Relaxed structures: HfMoGa6

One point defect at a time was put into HfMoGa6: Hf-on-Ga antisite (next to 8 Ga and 4 Hf); Mo vacancy; Ga-on-Mo antisite. The perfect cell has 32 atoms. Its lattice was held, and the atoms relaxed.

HfMoGa6 (P4/mmm), relaxed in r2SCAN:
{"group": "P4/mmm", "cell": {"a": 3.801, "c": 8.732}, "sites": [["Ga", "1b", 0, 0, 0.5], ["Ga", "1c", 0.5, 0.5, 0], ["Ga", "4i", 0, 0.5, 0.2556], ["Hf", "1a", 0, 0, 0], ["Mo", "1d", 0.5, 0.5, 0.5]]}

HfMoGa6 (P4/mmm), relaxed in PBEsol:
{"group": "P4/mmm", "cell": {"a": 3.787, "c": 8.682}, "sites": [["Ga", "1b", 0, 0, 0.5], ["Ga", "1c", 0.5, 0.5, 0], ["Ga", "4i", 0, 0.5, 0.2557], ["Hf", "1a", 0, 0, 0], ["Mo", "1d", 0.5, 0.5, 0.5]]}

HfMoGa6 (P4/mmm), relaxed in r2SCAN+SOC:
{"group": "P4/mmm", "cell": {"a": 3.8, "c": 8.73}, "sites": [["Ga", "1b", 0, 0, 0.5], ["Ga", "1c", 0.5, 0.5, 0], ["Ga", "4i", 0, 0.5, 0.2554], ["Hf", "1a", 0, 0, 0], ["Mo", "1d", 0.5, 0.5, 0.5]]}

A neutral Hf-on-Ga antisite (next to 8 Ga and 4 Hf) in HfMoGa6 (P4/mmm), 32-atom cell, relaxed in r2SCAN:
{"group": "I4/mmm", "cell": {"a": 7.602, "c": 17.463}, "sites": [["Ga", "2a", 0, 0, 0], ["Ga", "4c", 0, 0.5, 0], ["Ga", "8f", 0.25, 0.25, 0.25], ["Ga", "16n", 0, 0.2468, 0.13], ["Ga", "16n", 0, 0.2522, 0.375], ["Hf", "2b", 0, 0, 0.5], ["Hf", "8h", 0.2376, 0.2376, 0], ["Mo", "4d", 0, 0.5, 0.25], ["Mo", "4e", 0, 0, 0.2556]]}

A neutral Hf-on-Ga antisite (next to 8 Ga and 4 Hf) in HfMoGa6 (P4/mmm), 32-atom cell, relaxed in PBEsol:
{"group": "I4/mmm", "cell": {"a": 7.574, "c": 17.364}, "sites": [["Ga", "2a", 0, 0, 0], ["Ga", "4c", 0, 0.5, 0], ["Ga", "8f", 0.25, 0.25, 0.25], ["Ga", "16n", 0, 0.2472, 0.1298], ["Ga", "16n", 0, 0.2521, 0.3746], ["Hf", "2b", 0, 0, 0.5], ["Hf", "8h", 0.2383, 0.2383, 0], ["Mo", "4d", 0, 0.5, 0.25], ["Mo", "4e", 0, 0, 0.2552]]}

A neutral Hf-on-Ga antisite (next to 8 Ga and 4 Hf) in HfMoGa6 (P4/mmm), 32-atom cell, relaxed in r2SCAN+SOC:
{"group": "I4/mmm", "cell": {"a": 7.599, "c": 17.46}, "sites": [["Ga", "2a", 0, 0, 0], ["Ga", "4c", 0, 0.5, 0], ["Ga", "8f", 0.25, 0.25, 0.25], ["Ga", "16n", 0, 0.2469, 0.1299], ["Ga", "16n", 0, 0.2522, 0.3751], ["Hf", "2b", 0, 0, 0.5], ["Hf", "8h", 0.2376, 0.2376, 0], ["Mo", "4d", 0, 0.5, 0.25], ["Mo", "4e", 0, 0, 0.2555]]}

A neutral Mo vacancy in HfMoGa6 (P4/mmm), 32-atom cell, relaxed in r2SCAN:
{"group": "I4/mmm", "cell": {"a": 7.602, "c": 17.463}, "sites": [["Ga", "4d", 0, 0.5, 0.25], ["Ga", "4e", 0, 0, 0.2562], ["Ga", "8h", 0.2386, 0.2386, 0.5], ["Ga", "16n", 0, 0.2474, 0.1216], ["Ga", "16n", 0, 0.251, 0.3794], ["Hf", "8f", 0.25, 0.25, 0.25], ["Mo", "2a", 0, 0, 0], ["Mo", "4c", 0, 0.5, 0]]}

A neutral Mo vacancy in HfMoGa6 (P4/mmm), 32-atom cell, relaxed in PBEsol:
{"group": "I4/mmm", "cell": {"a": 7.574, "c": 17.364}, "sites": [["Ga", "4d", 0, 0.5, 0.25], ["Ga", "4e", 0, 0, 0.2541], ["Ga", "8h", 0.2376, 0.2376, 0.5], ["Ga", "16n", 0, 0.2475, 0.1214], ["Ga", "16n", 0, 0.2512, 0.3788], ["Hf", "8f", 0.25, 0.25, 0.25], ["Mo", "2a", 0, 0, 0], ["Mo", "4c", 0, 0.5, 0]]}

A neutral Mo vacancy in HfMoGa6 (P4/mmm), 32-atom cell, relaxed in r2SCAN+SOC:
{"group": "I4/mmm", "cell": {"a": 7.599, "c": 17.46}, "sites": [["Ga", "4d", 0, 0.5, 0.25], ["Ga", "4e", 0, 0, 0.256], ["Ga", "8h", 0.2385, 0.2385, 0.5], ["Ga", "16n", 0, 0.2474, 0.1216], ["Ga", "16n", 0, 0.2509, 0.3793], ["Hf", "8f", 0.25, 0.25, 0.25], ["Mo", "2a", 0, 0, 0], ["Mo", "4c", 0, 0.5, 0]]}

A neutral Ga-on-Mo antisite in HfMoGa6 (P4/mmm), 32-atom cell, relaxed in r2SCAN:
{"group": "I4/mmm", "cell": {"a": 7.602, "c": 17.463}, "sites": [["Ga", "2b", 0, 0, 0.5], ["Ga", "4d", 0, 0.5, 0.25], ["Ga", "4e", 0, 0, 0.2567], ["Ga", "8h", 0.2492, 0.2492, 0.5], ["Ga", "16n", 0, 0.2461, 0.1228], ["Ga", "16n", 0, 0.2584, 0.3779], ["Hf", "8f", 0.25, 0.25, 0.25], ["Mo", "2a", 0, 0, 0], ["Mo", "4c", 0, 0.5, 0]]}

A neutral Ga-on-Mo antisite in HfMoGa6 (P4/mmm), 32-atom cell, relaxed in PBEsol:
{"group": "I4/mmm", "cell": {"a": 7.574, "c": 17.364}, "sites": [["Ga", "2b", 0, 0, 0.5], ["Ga", "4d", 0, 0.5, 0.25], ["Ga", "4e", 0, 0, 0.2558], ["Ga", "8h", 0.2493, 0.2493, 0.5], ["Ga", "16n", 0, 0.246, 0.1228], ["Ga", "16n", 0, 0.2586, 0.3775], ["Hf", "8f", 0.25, 0.25, 0.25], ["Mo", "2a", 0, 0, 0], ["Mo", "4c", 0, 0.5, 0]]}

A neutral Ga-on-Mo antisite in HfMoGa6 (P4/mmm), 32-atom cell, relaxed in r2SCAN+SOC:
{"group": "I4/mmm", "cell": {"a": 7.599, "c": 17.46}, "sites": [["Ga", "2b", 0, 0, 0.5], ["Ga", "4d", 0, 0.5, 0.25], ["Ga", "4e", 0, 0, 0.2565], ["Ga", "8h", 0.2491, 0.2491, 0.5], ["Ga", "16n", 0, 0.2461, 0.1228], ["Ga", "16n", 0, 0.2584, 0.3779], ["Hf", "8f", 0.25, 0.25, 0.25], ["Mo", "2a", 0, 0, 0], ["Mo", "4c", 0, 0.5, 0]]}
